Relaxed structures from a DFT study of S on O's site in SiO2 (P3221)

They can include metastable forms and reference structures, such as a clean host or a free molecule. Learned potentials proposed many of the starting structures, and made any amorphous part.

A periodic cell (O95SSi48, charge +1, net moment 1 μB), relaxed in HSE06:
144
Lattice="-12.4556 4.3147 0 -2.4911 -12.9442 0 7.4733 4.3147 10.9336" pbc="T T T"
Si -6.157 -10.704 0.006
Si -13.639 -6.387 0
Si -8.685 -6.383 0.008
Si -3.67 -6.377 0.013
Si -11.141 -2.051 0.001
Si -8.712 2.239 0.09
O -4.702 -1.707 0.633
O -4.75 -10.425 0.733
O -12.215 -6.125 0.701
O -7.249 -6.123 0.682
O -2.252 -6.123 0.734
O -9.711 -1.797 0.708
O -12.186 2.527 0.724
O -7.225 2.488 0.659
O -2.254 -11.158 1.115
O -9.737 -6.872 1.13
O -4.751 -6.827 1.12
O -12.2 -2.497 1.134
O -2.238 -2.483 1.089
O -7.179 -2.43 1.088
O -4.749 1.757 1.095
O -9.701 1.936 1.318
Si -3.667 -10.892 1.838
Si -11.161 -6.582 1.826
Si -6.182 -6.568 1.805
Si -1.169 -6.571 1.838
Si -8.609 -2.253 1.792
Si -3.672 -2.214 1.771
Si -6.172 2.038 1.799
Si -11.18 2.131 1.914
O -9.006 -3.687 2.425
O -4.208 -3.584 2.432
O -6.653 -7.932 2.518
O -6.678 0.683 2.511
O -11.681 -7.905 2.578
O -1.624 -7.934 2.568
O 0.803 -3.566 2.597
O -1.658 0.693 2.552
O -10.996 -5.383 2.9
O -6.073 -5.389 2.901
O -3.544 -1.094 2.923
O -6.035 3.205 2.902
O -3.503 -9.739 2.958
O -1.043 -5.412 2.962
O -8.523 -1.143 2.969
O 1.32 -1.016 3.022
Si -9.976 -4.323 3.534
Si -7.6 -8.632 3.618
Si -5.127 -4.27 3.564
Si -7.59 -0.005 3.648
Si -2.592 -8.62 3.66
Si -0.159 -4.276 3.668
Si -2.617 0.005 3.651
Si -10.121 4.351 3.702
O -10.847 -3.082 4.14
O -8.55 -7.522 4.301
O -3.551 -7.505 4.322
O -6.049 -3.172 4.295
O -3.564 1.112 4.336
O -1.109 -3.216 4.4
O -8.539 1.088 4.355
O 1.437 1.149 4.444
O -9.145 -4.992 4.736
O -4.179 -4.964 4.672
O -1.678 -9.267 4.835
O 0.788 -4.968 4.813
O -6.646 -0.672 4.776
O -1.708 -0.69 4.791
O -9.173 3.612 4.774
O -4.188 3.629 4.753
Si 1.526 -6.287 5.277
Si -8.681 -6.379 5.427
Si -3.736 -6.322 5.391
Si -6.138 -2.046 5.443
Si -1.209 -2.04 5.507
Si -8.674 2.249 5.47
Si -3.704 2.263 5.456
Si 1.269 2.298 5.551
O -2.296 -6.013 6.106
O -4.709 -1.819 6.144
O -9.614 -1.715 6.131
O -7.272 -6.123 6.155
O 0.233 -1.788 6.178
O -7.256 2.523 6.179
O -2.283 2.521 6.174
O 2.681 2.587 6.282
O -4.767 -6.772 6.539
O -7.279 6.106 6.519
O -7.178 -2.536 6.583
O 2.715 -2.544 6.583
O -4.766 1.797 6.574
O -2.238 -2.507 6.656
O 0.195 1.857 6.666
S 0.381 -7.441 6.752
Si -6.194 -6.566 7.266
Si -3.691 -2.275 7.311
Si 1.3 -2.256 7.292
Si -8.585 -2.249 7.29
Si -1.268 2.025 7.322
Si 3.805 2.039 7.315
Si -6.179 2.072 7.291
Si -1.5 -6.521 7.382
O 3.294 -7.919 7.939
O -2.144 -7.807 8.038
O -4.17 -3.657 7.99
O 0.81 -3.627 7.995
O -1.737 0.623 7.958
O -6.652 0.71 8.009
O 3.323 0.661 7.981
O -4.135 4.999 7.973
O -6.078 -5.414 8.386
O -1.058 -5.399 8.402
O 3.96 -5.424 8.414
O -3.62 -1.132 8.447
O 1.443 -1.114 8.42
O -6.033 3.236 8.4
O -1.223 3.117 8.516
O 4.016 3.156 8.462
Si 2.439 -8.634 9.118
Si -5.115 -4.344 9.106
Si -0.107 -4.295 9.132
Si -7.568 0.006 9.128
Si -2.655 -0.03 9.118
Si 2.393 -0.016 9.115
Si -5.075 4.323 9.102
Si -0.342 4.258 9.216
O 1.48 -7.529 9.8
O -6.032 -3.236 9.824
O -1.076 -3.228 9.824
O 3.934 -3.228 9.84
O -3.555 1.1 9.826
O 1.472 1.107 9.808
O -5.991 5.45 9.802
O 0.83 3.632 10.122
O -1.264 5.254 10.063
O -4.181 -5.088 10.194
O 0.816 -5.035 10.218
O -6.635 -0.702 10.232
O -1.71 -0.715 10.231
O 3.334 -0.701 10.228
O -4.152 3.625 10.226
O 5.901 3.67 10.225
Si 1.348 2.302 10.88
Si 6.331 2.281 10.928

A periodic cell (O95SSi48), relaxed in HSE06:
144
Lattice="-12.4556 4.3147 0 -2.4911 -12.9442 0 7.4733 4.3147 10.9336" pbc="T T T"
Si -6.162 -10.708 0.002
Si -13.636 -6.384 0.003
Si -8.682 -6.376 0.02
Si -3.668 -6.385 0.026
Si -11.144 -2.054 -0.001
Si -8.699 2.229 0.085
O -4.707 -1.708 0.638
O -4.754 -10.4 0.724
O -12.22 -6.106 0.714
O -7.253 -6.105 0.705
O -9.718 -1.809 0.706
O -12.192 2.498 0.714
O -7.224 2.486 0.679
O -2.258 -6.125 0.758
O -7.184 -2.444 1.039
O -2.26 -11.138 1.116
O -9.743 -6.859 1.138
O -4.757 -6.839 1.122
O -12.211 -2.494 1.124
O -2.245 -2.487 1.08
O -4.74 1.779 1.122
O -9.702 1.919 1.301
Si -3.677 -10.866 1.831
Si -11.162 -6.556 1.842
Si -6.181 -6.565 1.816
Si -8.599 -2.269 1.774
Si -3.674 -2.212 1.771
Si -6.166 2.045 1.817
Si -1.166 -6.571 1.857
Si -11.179 2.105 1.9
O -8.976 -3.708 2.405
O -4.21 -3.573 2.448
O -6.652 -7.932 2.523
O -6.654 0.69 2.536
O -1.66 0.715 2.546
O -11.687 -7.882 2.59
O -1.615 -7.941 2.576
O 0.814 -3.585 2.598
O -3.529 -9.705 2.941
O -10.989 -5.355 2.907
O -6.059 -5.391 2.912
O -8.486 -1.148 2.934
O -3.533 -1.084 2.915
O -6.043 3.218 2.918
O -1.032 -5.412 2.973
O 1.327 -1.029 2.993
Si -9.972 -4.278 3.538
Si -7.6 -8.623 3.628
Si -5.12 -4.271 3.584
Si -7.583 -0.018 3.649
Si -2.607 0.012 3.645
Si -2.588 -8.621 3.669
Si -0.13 -4.294 3.695
Si -10.131 4.34 3.692
O -10.791 -3.008 4.095
O -8.537 -7.503 4.306
O -3.526 -7.496 4.341
O -6.051 -3.179 4.314
O -8.541 1.075 4.346
O -3.556 1.115 4.336
O -1.089 -3.206 4.389
O 1.393 1.102 4.435
O -9.14 -4.973 4.734
O -4.171 -4.963 4.684
O -1.7 -9.331 4.811
O 0.803 -4.962 4.84
O -6.647 -0.681 4.786
O -1.698 -0.687 4.78
O -9.178 3.594 4.757
O -4.189 3.63 4.759
Si -8.67 -6.352 5.427
Si -3.698 -6.311 5.418
Si 1.476 -6.326 5.352
Si -6.142 -2.051 5.464
Si -1.199 -2.039 5.498
Si -8.681 2.234 5.461
Si -3.701 2.263 5.458
Si 1.266 2.26 5.543
O -7.255 -6.099 6.149
O -2.287 -5.972 6.126
O -4.7 -1.814 6.141
O -9.559 -1.722 6.064
O 0.236 -1.777 6.181
O -7.262 2.515 6.168
O -2.286 2.521 6.184
O 2.692 2.473 6.252
O -4.762 -6.775 6.536
O -7.248 6.113 6.528
O 2.712 -2.551 6.579
O -7.156 -2.53 6.625
O -2.234 -2.498 6.646
O -4.771 1.786 6.564
S 0.374 -7.44 6.734
O 0.194 1.832 6.668
Si -6.183 -6.559 7.26
Si -1.391 -6.524 7.342
Si -3.684 -2.274 7.307
Si 1.298 -2.264 7.295
Si -8.606 -2.243 7.268
Si -1.259 2.032 7.328
Si 3.82 2.02 7.308
Si -6.185 2.064 7.28
O 3.308 -7.914 7.95
O -2.137 -7.769 8.025
O -4.173 -3.648 7.992
O 0.795 -3.62 8.002
O -1.738 0.635 7.969
O 3.386 0.63 7.995
O -6.659 0.706 8
O -4.146 5.007 7.962
O -6.065 -5.418 8.393
O 3.937 -5.414 8.4
O -1.15 -5.35 8.41
O -3.61 -1.133 8.446
O 1.463 -1.114 8.414
O -6.029 3.226 8.386
O -1.2 3.132 8.509
O 4.011 3.14 8.452
Si 2.427 -8.636 9.098
Si -5.101 -4.348 9.112
Si -0.141 -4.313 9.117
Si -7.579 -0.004 9.115
Si -2.653 -0.029 9.123
Si 2.421 -0.021 9.109
Si -5.075 4.317 9.09
Si -0.306 4.288 9.183
O -6.016 -3.249 9.849
O -1.06 -3.216 9.845
O 3.946 -3.23 9.848
O -3.566 1.093 9.826
O 1.503 1.117 9.78
O -6.003 5.422 9.802
O 1.487 -7.576 9.859
O 0.855 3.643 10.1
O -1.244 5.244 10.066
O -4.166 -5.091 10.196
O 0.795 -5.059 10.195
O -6.633 -0.715 10.208
O -1.708 -0.708 10.24
O 3.333 -0.708 10.246
O -4.145 3.618 10.208
O 5.906 3.645 10.191
Si 1.357 2.31 10.853
Si 6.323 2.269 10.913

A periodic cell (O95SSi48, charge +1, net moment 1 μB), relaxed in DD-r2SCAN (41.7% exact exchange):
144
Lattice="-12.2604 4.2471 0 -2.4521 -12.7414 0 7.3562 4.2471 10.7833" pbc="T T T"
Si -6.041 -10.519 0.007
Si -13.409 -6.265 -0.001
Si -8.527 -6.261 0.011
Si -3.592 -6.255 0.022
Si -10.944 -2.002 0.002
Si -8.562 2.231 0.086
O -11.969 -6.038 0.647
O -7.079 -6.028 0.635
O -4.576 -1.683 0.591
O -7.068 2.445 0.613
O -4.623 -10.266 0.69
O -2.16 -6.028 0.693
O -9.501 -1.774 0.66
O -11.939 2.484 0.673
O -2.163 -10.99 1.14
O -2.15 -2.453 1.121
O -7.009 -2.405 1.12
O -4.628 1.723 1.114
O -9.528 -6.763 1.156
O -4.62 -6.73 1.151
O -11.952 -2.463 1.158
O -9.499 1.887 1.329
Si -3.589 -10.751 1.817
Si -10.968 -6.504 1.8
Si -6.066 -6.493 1.783
Si -1.128 -6.498 1.818
Si -8.452 -2.247 1.771
Si -3.599 -2.205 1.751
Si -6.061 1.979 1.773
Si -10.984 2.063 1.881
O -6.567 -7.856 2.445
O -8.877 -3.676 2.362
O -4.162 -3.57 2.367
O -6.593 0.627 2.44
O -1.61 -7.863 2.497
O -11.515 -7.826 2.507
O 0.772 -3.564 2.511
O -1.647 0.632 2.48
O -10.85 -5.334 2.894
O -5.999 -5.349 2.9
O -3.512 -1.119 2.923
O -5.966 3.113 2.898
O -3.466 -9.634 2.96
O -1.041 -5.381 2.971
O -8.409 -1.169 2.964
O 1.286 -1.055 3.011
Si -9.843 -4.258 3.487
Si -5.072 -4.207 3.517
Si -7.505 -8.501 3.568
Si -2.566 -8.494 3.614
Si -0.169 -4.218 3.617
Si -7.491 -0.011 3.599
Si -2.595 -0.002 3.603
Si -9.985 4.274 3.649
O -10.688 -2.996 4.045
O -8.435 -7.365 4.204
O -3.507 -7.356 4.229
O -5.979 -3.089 4.205
O -3.523 1.131 4.242
O -1.1 -3.132 4.307
O -8.428 1.1 4.264
O 1.381 1.158 4.337
O -4.133 -4.85 4.646
O -9.03 -4.878 4.712
O -6.555 -0.626 4.745
O -9.048 3.59 4.749
O -4.144 3.608 4.724
O -1.66 -9.09 4.806
O 0.786 -4.848 4.772
O -1.696 -0.645 4.763
Si 1.537 -6.16 5.191
Si -3.661 -6.206 5.32
Si -8.526 -6.26 5.355
Si -6.02 -1.994 5.371
Si -1.169 -1.991 5.434
Si -8.521 2.23 5.398
Si -3.628 2.247 5.383
Si 1.265 2.269 5.473
O -7.103 -6.02 6.03
O -2.217 -5.918 6.001
O -4.578 -1.791 6.02
O -9.402 -1.693 6.018
O 0.28 -1.758 6.065
O -7.09 2.481 6.057
O -2.196 2.485 6.056
O 2.694 2.515 6.153
O -4.644 -6.673 6.486
O -7.005 -2.495 6.537
O 2.724 -2.511 6.535
O -4.638 1.762 6.523
O -7.101 5.994 6.477
O -2.151 -2.48 6.599
O 0.239 1.817 6.611
S 0.418 -7.332 6.661
Si -6.082 -6.487 7.167
Si -3.613 -2.266 7.208
Si -8.425 -2.238 7.198
Si 1.298 -2.249 7.199
Si -6.064 2.011 7.193
Si -1.23 1.969 7.222
Si 3.769 1.971 7.218
Si -1.468 -6.445 7.28
O -9.019 -3.592 7.804
O -4.122 -3.643 7.843
O 0.776 -3.62 7.848
O -1.727 0.573 7.816
O 3.262 0.601 7.85
O -4.096 4.878 7.827
O -2.111 -7.745 7.88
O -6.564 0.649 7.861
O -6 -5.374 8.312
O -1.071 -5.36 8.338
O 3.877 -5.381 8.343
O -5.959 3.136 8.327
O -3.578 -1.158 8.362
O 1.403 -1.144 8.35
O -1.221 3.026 8.432
O 3.937 3.069 8.375
Si 2.386 -8.506 8.994
Si -5.06 -4.271 8.982
Si -0.13 -4.233 9.01
Si -7.472 0.006 9.006
Si -2.633 -0.033 8.993
Si 2.335 -0.019 9
Si -5.017 4.248 8.98
Si -0.359 4.191 9.085
O 1.441 -7.377 9.628
O -5.969 -3.137 9.64
O 1.426 1.129 9.636
O -5.921 5.391 9.637
O -1.079 -3.14 9.657
O 3.853 -3.131 9.667
O -3.522 1.114 9.656
O -1.271 5.233 9.862
O 0.786 3.615 10.036
O -4.14 -4.945 10.108
O 0.789 -4.919 10.117
O -1.696 -0.664 10.128
O -6.552 -0.644 10.139
O 3.26 -0.646 10.142
O -4.097 3.604 10.12
O 5.79 3.643 10.124
Si 1.343 2.286 10.736
Si 6.25 2.257 10.782

A periodic cell (O95SSi48), relaxed in DD-r2SCAN (41.7% exact exchange):
144
Lattice="-12.2604 4.2471 0 -2.4521 -12.7414 0 7.3562 4.2471 10.7833" pbc="T T T"
Si -6.045 -10.521 0.006
Si -13.41 -6.26 0.002
Si -8.528 -6.258 0.02
Si -3.593 -6.259 0.029
Si -8.549 2.227 0.082
O -4.58 -1.687 0.59
O -7.063 2.447 0.63
O -4.625 -10.232 0.68
O -11.976 -6.017 0.659
O -7.083 -6.017 0.652
O -2.168 -6.024 0.71
O -9.507 -1.79 0.656
O -11.941 2.45 0.668
O -2.17 -10.973 1.142
O -4.626 -6.741 1.15
O -11.965 -2.464 1.142
O -2.157 -2.455 1.115
O -7.012 -2.424 1.073
O -4.615 1.756 1.149
O -9.537 -6.748 1.164
O -9.494 1.878 1.32
Si -3.602 -2.203 1.749
Si -3.6 -10.724 1.808
Si -10.972 -6.476 1.816
Si -6.065 -6.491 1.79
Si -1.127 -6.496 1.831
Si -8.442 -2.263 1.754
Si -6.056 1.994 1.791
Si -10.979 2.039 1.874
O -6.566 -7.856 2.449
O -8.851 -3.693 2.351
O -4.166 -3.56 2.381
O -1.61 -7.865 2.499
O -11.522 -7.8 2.52
O 0.792 -3.583 2.52
O -6.568 0.64 2.463
O -1.655 0.653 2.467
O -3.492 -9.605 2.947
O -5.987 -5.351 2.909
O -10.846 -5.304 2.9
O -8.369 -1.17 2.926
O -3.51 -1.108 2.912
O -5.98 3.133 2.915
O -1.029 -5.379 2.975
O 1.291 -1.063 2.988
Si -9.844 -4.212 3.494
Si -5.067 -4.208 3.535
Si -7.506 -8.489 3.577
Si -2.567 -8.492 3.62
Si -0.139 -4.236 3.644
Si -7.483 -0.02 3.599
Si -2.591 0.007 3.593
Si -9.995 4.267 3.643
O -10.643 -2.925 4.002
O -8.42 -7.341 4.209
O -3.491 -7.346 4.242
O -5.984 -3.097 4.223
O -3.516 1.136 4.241
O -1.08 -3.125 4.293
O -8.429 1.088 4.257
O 1.342 1.118 4.336
O -9.03 -4.857 4.714
O -4.127 -4.847 4.657
O -1.689 -0.644 4.745
O -9.053 3.575 4.734
O -4.145 3.611 4.729
O -1.682 -9.143 4.783
O 0.793 -4.847 4.803
O -6.552 -0.632 4.751
Si -3.628 -6.195 5.342
Si 1.478 -6.206 5.272
Si -8.518 -6.231 5.357
Si -6.026 -1.999 5.388
Si -1.16 -1.991 5.421
Si -8.531 2.216 5.391
Si -3.625 2.249 5.384
Si 1.264 2.243 5.467
O -7.092 -5.991 6.03
O -2.207 -5.886 6.011
O -4.573 -1.789 6.016
O -9.355 -1.707 5.953
O 0.282 -1.744 6.063
O 2.706 2.416 6.124
O -7.098 2.472 6.05
O -2.199 2.487 6.065
O -4.644 -6.676 6.481
O 2.717 -2.52 6.53
O -4.643 1.754 6.512
O -7.075 5.999 6.482
O -6.989 -2.486 6.572
O -2.148 -2.471 6.585
O 0.24 1.804 6.616
S 0.425 -7.322 6.67
Si -6.073 -6.479 7.162
Si -1.36 -6.455 7.237
Si -3.607 -2.267 7.201
Si 1.29 -2.255 7.198
Si -8.448 -2.233 7.175
Si -6.069 2.002 7.182
Si -1.222 1.979 7.228
Si 3.783 1.956 7.211
O -8.995 -3.589 7.821
O -4.123 -3.636 7.843
O -1.725 0.584 7.823
O -4.108 4.887 7.814
O -2.107 -7.714 7.862
O 0.75 -3.609 7.851
O -6.569 0.643 7.853
O 3.317 0.573 7.86
O -5.986 -5.379 8.321
O 3.851 -5.367 8.324
O -1.165 -5.32 8.337
O 1.418 -1.142 8.342
O -5.954 3.126 8.316
O -3.567 -1.159 8.356
O -1.206 3.041 8.429
O 3.939 3.051 8.368
Si 2.379 -8.509 8.979
Si -5.047 -4.273 8.987
Si -0.169 -4.255 8.99
Si -7.486 -0.001 8.992
Si -2.629 -0.034 8.993
Si 2.356 -0.023 8.991
Si -5.015 4.242 8.968
Si -0.33 4.22 9.054
O 1.451 1.142 9.601
O -5.932 5.361 9.642
O 1.45 -7.432 9.701
O -5.955 -3.145 9.659
O -1.073 -3.136 9.675
O 3.862 -3.125 9.666
O -3.53 1.105 9.653
O -1.256 5.23 9.865
O 0.803 3.627 10.019
O -4.127 -4.943 10.114
O 0.768 -4.946 10.086
O -6.559 -0.654 10.12
O -1.693 -0.661 10.13
O -4.086 3.597 10.101
O 5.803 3.616 10.094
O 3.252 -0.649 10.158
Si 1.349 2.292 10.708
Si -3.59 2.239 10.78
Si 6.246 2.243 10.772

A periodic cell (O95SSi48, charge +1, net moment 1 μB), relaxed in r2SCAN:
144
Lattice="-12.2978 4.2601 0 -2.4596 -12.7802 0 7.3787 4.2601 10.8319" pbc="T T T"
Si -6.052 -10.538 0.005
Si -13.445 -6.27 0
Si -8.546 -6.27 0.009
Si -3.598 -6.258 0.018
Si -10.973 -2 0
Si -1.107 -1.99 0.004
Si -8.581 2.254 0.083
O -11.978 -6.044 0.624
O -7.073 -6.037 0.616
O -9.507 -1.77 0.641
O -4.569 -1.686 0.576
O -7.065 2.465 0.593
O -4.607 -10.286 0.667
O -2.139 -6.027 0.668
O -11.949 2.496 0.656
O -4.615 1.722 1.139
O -2.14 -11.031 1.172
O -9.531 -6.791 1.182
O -4.605 -6.756 1.177
O -11.965 -2.487 1.181
O -2.133 -2.474 1.155
O -7.009 -2.434 1.15
O -9.5 1.879 1.351
Si -3.594 -10.793 1.824
Si -10.997 -6.534 1.806
Si -6.076 -6.523 1.791
Si -1.128 -6.527 1.821
Si -8.476 -2.264 1.783
Si -3.608 -2.225 1.764
Si -6.074 1.979 1.78
Si -11.007 2.052 1.887
O -6.586 -7.911 2.432
O -8.92 -3.709 2.366
O -4.178 -3.612 2.363
O -6.614 0.604 2.428
O -11.556 -7.88 2.49
O -1.63 -7.915 2.476
O 0.777 -3.611 2.496
O -1.659 0.605 2.465
O -10.91 -5.371 2.933
O -6.039 -5.386 2.94
O -6.006 3.108 2.934
O -3.506 -9.681 2.997
O -1.064 -5.419 3.005
O -8.454 -1.184 2.995
O -3.551 -1.139 2.959
O 1.274 -1.083 3.045
Si -9.895 -4.273 3.513
Si -5.1 -4.223 3.54
Si -7.536 -8.526 3.584
Si -2.59 -8.518 3.626
Si -0.176 -4.236 3.632
Si -7.524 -0.007 3.614
Si -2.616 -0.001 3.618
Si -10.026 4.284 3.663
O -10.758 -2.994 4.051
O -8.477 -7.365 4.2
O -3.541 -7.36 4.227
O -6.023 -3.082 4.206
O -3.554 1.154 4.24
O -1.121 -3.126 4.299
O -8.474 1.124 4.261
O 1.362 1.176 4.332
O -4.152 -4.836 4.699
O -1.669 -9.091 4.838
O -9.071 -4.866 4.764
O 0.787 -4.838 4.817
O -6.576 -0.598 4.786
O -1.704 -0.62 4.802
O -9.075 3.633 4.793
O -4.16 3.648 4.77
Si 1.528 -6.178 5.232
Si -8.544 -6.269 5.382
Si -3.666 -6.216 5.351
Si -6.032 -1.987 5.394
Si -8.538 2.249 5.423
Si -3.629 2.266 5.41
Si -1.165 -1.989 5.453
Si 1.277 2.287 5.492
O -7.096 -6.021 6.038
O -2.196 -5.929 6.013
O -4.564 -1.784 6.022
O -9.409 -1.694 6.03
O 0.308 -1.753 6.067
O -7.081 2.499 6.061
O -2.171 2.505 6.062
O 2.736 2.535 6.148
O -4.633 -6.707 6.543
O -7.091 5.992 6.531
O -6.998 -2.506 6.59
O -2.131 -2.501 6.644
O 2.761 -2.526 6.588
O -4.62 1.758 6.578
S 0.444 -7.366 6.708
O 0.273 1.819 6.664
Si -6.095 -6.515 7.204
Si -8.443 -2.256 7.235
Si -3.616 -2.281 7.235
Si 1.307 -2.266 7.229
Si -6.074 2.006 7.226
Si 3.789 1.965 7.248
Si -1.451 -6.489 7.303
Si -1.223 1.969 7.254
O -9.033 -3.637 7.825
O -1.729 0.551 7.829
O -4.12 4.867 7.842
O -2.113 -7.809 7.882
O -4.14 -3.677 7.855
O 0.771 -3.661 7.855
O -6.589 0.62 7.871
O 3.257 0.577 7.858
O -6.039 -5.407 8.377
O -1.097 -5.402 8.403
O 3.863 -5.414 8.405
O -3.604 -1.176 8.414
O 1.38 -1.167 8.41
O -6.002 3.125 8.39
O 3.932 3.058 8.434
O -1.244 3.018 8.492
Si 2.386 -8.535 9.035
Si -5.087 -4.278 9.024
Si -0.142 -4.247 9.046
Si -7.508 0.009 9.046
Si -2.648 -0.031 9.03
Si 2.323 -0.018 9.038
Si -5.048 4.261 9.023
Si -0.368 4.205 9.124
O 1.426 -7.382 9.647
O -6.014 -3.123 9.66
O -1.104 -3.132 9.676
O 3.842 -3.117 9.684
O -3.554 1.135 9.673
O 1.4 1.151 9.654
O -5.967 5.423 9.662
O -1.295 5.28 9.87
O 0.78 3.655 10.114
O -4.155 -4.918 10.182
O 0.791 -4.902 10.181
O -6.58 -0.614 10.21
O -1.702 -0.637 10.193
O 3.262 -0.614 10.207
O -4.115 3.643 10.19
O 5.798 3.68 10.2
Si 1.346 2.299 10.789

A periodic cell (O95SSi48), relaxed in r2SCAN:
144
Lattice="-12.2978 4.2601 0 -2.4596 -12.7802 0 7.3787 4.2601 10.8319" pbc="T T T"
Si -6.056 -10.54 0.008
Si -13.447 -6.266 0.002
Si -8.546 -6.266 0.017
Si -3.599 -6.264 0.027
Si -8.566 2.251 0.078
O -11.985 -6.025 0.636
O -7.075 -6.027 0.63
O -9.511 -1.79 0.638
O -4.567 -1.689 0.572
O -11.948 2.467 0.645
O -7.058 2.468 0.609
O -4.609 -10.249 0.66
O -2.147 -6.027 0.686
O -7.006 -2.448 1.107
O -2.148 -11.016 1.174
O -9.539 -6.777 1.19
O -4.61 -6.772 1.179
O -11.977 -2.49 1.166
O -2.135 -2.473 1.153
O -4.601 1.758 1.18
O -9.493 1.871 1.341
Si -3.605 -10.768 1.817
Si -11 -6.505 1.822
Si -6.077 -6.523 1.797
Si -1.126 -6.528 1.835
Si -8.463 -2.282 1.766
Si -3.608 -2.223 1.762
Si -6.069 1.995 1.799
Si -11.002 2.03 1.876
O -6.59 -7.91 2.437
O -8.882 -3.731 2.352
O -4.181 -3.602 2.376
O -6.591 0.616 2.449
O -11.561 -7.854 2.506
O -1.628 -7.918 2.482
O 0.793 -3.629 2.497
O -1.668 0.625 2.452
O -6.029 -5.387 2.945
O -10.905 -5.337 2.936
O -3.55 -1.128 2.95
O -3.53 -9.656 2.988
O -1.051 -5.417 3.01
O -8.416 -1.187 2.959
O 1.278 -1.092 3.019
O -6.024 3.128 2.953
Si -9.89 -4.226 3.515
Si -7.54 -8.513 3.594
Si -2.59 -8.519 3.636
Si -5.097 -4.223 3.555
Si -7.516 -0.017 3.614
Si -2.612 0.007 3.609
Si -0.146 -4.252 3.654
Si -10.037 4.278 3.656
O -10.7 -2.917 3.998
O -3.526 -7.352 4.241
O -8.465 -7.342 4.206
O -6.029 -3.089 4.222
O -3.547 1.159 4.24
O -1.1 -3.119 4.284
O -8.475 1.11 4.255
O 1.319 1.138 4.326
O -4.149 -4.835 4.708
O -1.688 -9.141 4.823
O -9.071 -4.846 4.765
O 0.801 -4.832 4.839
O -6.572 -0.603 4.791
O -1.697 -0.619 4.786
O -9.085 3.615 4.781
O -4.162 3.652 4.774
Si 1.487 -6.213 5.294
Si -8.539 -6.24 5.385
Si -3.637 -6.206 5.372
Si -6.039 -1.992 5.411
Si -1.157 -1.99 5.441
Si -8.55 2.233 5.417
Si -3.627 2.269 5.41
Si 1.276 2.258 5.486
O -7.087 -5.994 6.037
O -2.191 -5.894 6.025
O -4.56 -1.783 6.018
O -9.358 -1.706 5.962
O 0.308 -1.74 6.068
O 2.746 2.428 6.117
O -7.092 2.491 6.057
O -2.175 2.509 6.072
O -4.634 -6.711 6.538
O -7.064 5.999 6.54
O -6.984 -2.497 6.624
O -2.13 -2.495 6.629
O 2.751 -2.538 6.583
O -4.628 1.751 6.567
S 0.451 -7.34 6.71
O 0.272 1.802 6.667
Si -6.089 -6.508 7.199
Si -3.611 -2.284 7.229
Si 1.298 -2.274 7.231
Si -8.467 -2.249 7.21
Si -6.081 1.997 7.216
Si 3.801 1.95 7.241
Si -1.356 -6.49 7.267
Si -1.215 1.978 7.26
O -9.014 -3.63 7.842
O -1.73 0.561 7.834
O -4.132 4.875 7.831
O -2.106 -7.781 7.863
O -4.143 -3.672 7.854
O 0.743 -3.651 7.86
O 3.317 0.549 7.875
O -6.592 0.614 7.864
O -6.026 -5.413 8.385
O -1.193 -5.363 8.406
O 3.837 -5.399 8.384
O -3.594 -1.18 8.41
O 1.397 -1.165 8.404
O 3.929 3.047 8.423
O -5.997 3.114 8.38
O -1.226 3.031 8.49
Si 2.376 -8.535 9.022
Si -5.076 -4.281 9.028
Si -0.184 -4.27 9.031
Si -7.522 0.001 9.033
Si -2.645 -0.033 9.03
Si 2.345 -0.022 9.032
Si -5.046 4.253 9.013
Si -0.337 4.233 9.093
O 1.426 1.163 9.622
O 1.431 -7.438 9.726
O -6.001 -3.131 9.677
O -1.101 -3.126 9.693
O 3.85 -3.111 9.683
O -3.563 1.125 9.669
O -5.979 5.391 9.669
O -1.279 5.278 9.872
O 0.799 3.666 10.096
O -4.143 -4.916 10.187
O 0.768 -4.928 10.156
O -6.588 -0.623 10.193
O -1.699 -0.632 10.196
O 3.251 -0.619 10.228
O -4.103 3.635 10.172
O 5.812 3.652 10.167
Si -3.596 2.252 10.827
Si 1.356 2.306 10.761
Si 6.269 2.257 10.825
